Relaxed structures: Ag2PbSnO4

In Ag2PbSnO4, every Sn atom was replaced by Si, V, Ge or Hf. Each began in the structure of Ag2PbSnO4, and the atoms and the lattice relaxed within its symmetry.

Ag2PbSiO4 (P-6m2), unstable to distortion according to a learned potential, relaxed in PBEsol (VASP):
{"group": "P-6m2", "cell": {"a": 3.855, "c": 9.421}, "sites": [["Ag", "2h", "1/3", "2/3", 0.2565], ["O", "1c", "1/3", "2/3", 0], ["O", "1d", "1/3", "2/3", 0.5], ["O", "2g", 0, 0, 0.171], ["Pb", "1b", 0, 0, 0.5], ["Si", "1a", 0, 0, 0]]}

Ag2PbVO4 (P-6m2), spin-polarized, unstable to distortion according to a learned potential, relaxed in PBEsol (VASP):
{"group": "P-6m2", "cell": {"a": 3.879, "c": 9.525}, "sites": [["Ag", "2h", "1/3", "2/3", 0.2579], ["O", "1c", "1/3", "2/3", 0], ["O", "1d", "1/3", "2/3", 0.5], ["O", "2g", 0, 0, 0.1849], ["Pb", "1b", 0, 0, 0.5], ["V", "1a", 0, 0, 0]]}

Ag2PbGeO4 (P-6m2), unstable to distortion according to a learned potential, relaxed in PBEsol (VASP):
{"group": "P-6m2", "cell": {"a": 3.897, "c": 9.505}, "sites": [["Ag", "2h", "1/3", "2/3", 0.2583], ["Ge", "1a", 0, 0, 0], ["O", "1c", "1/3", "2/3", 0], ["O", "1d", "1/3", "2/3", 0.5], ["O", "2g", 0, 0, 0.1831], ["Pb", "1b", 0, 0, 0.5]]}

Ag2PbHfO4 (P-6m2), unstable to distortion according to a learned potential, relaxed in PBEsol (VASP):
{"group": "P-6m2", "cell": {"a": 3.827, "c": 10.255}, "sites": [["Ag", "2h", "1/3", "2/3", 0.2717], ["Hf", "1a", 0, 0, 0], ["O", "1c", "1/3", "2/3", 0], ["O", "1d", "1/3", "2/3", 0.5], ["O", "2g", 0, 0, 0.192], ["Pb", "1b", 0, 0, 0.5]]}

Ag2PbGeO4 (P-6m2), held on the lattice of Ag2PbSnO4, relaxed in r2SCAN (VASP):
{"group": "P-6m2", "cell": {"a": 3.943, "c": 9.954}, "sites": [["Ag", "2h", "1/3", "2/3", 0.2535], ["Ge", "1a", 0, 0, 0], ["O", "1c", "1/3", "2/3", 0], ["O", "1d", "1/3", "2/3", 0.5], ["O", "2g", 0, 0, 0.1751], ["Pb", "1b", 0, 0, 0.5]]}

Ag2PbGeO4 (P-6m2), held on the lattice of Ag2PbSnO4, relaxed in PBEsol (VASP):
{"group": "P-6m2", "cell": {"a": 3.933, "c": 9.822}, "sites": [["Ag", "2h", "1/3", "2/3", 0.2552], ["Ge", "1a", 0, 0, 0], ["O", "1c", "1/3", "2/3", 0], ["O", "1d", "1/3", "2/3", 0.5], ["O", "2g", 0, 0, 0.1784], ["Pb", "1b", 0, 0, 0.5]]}
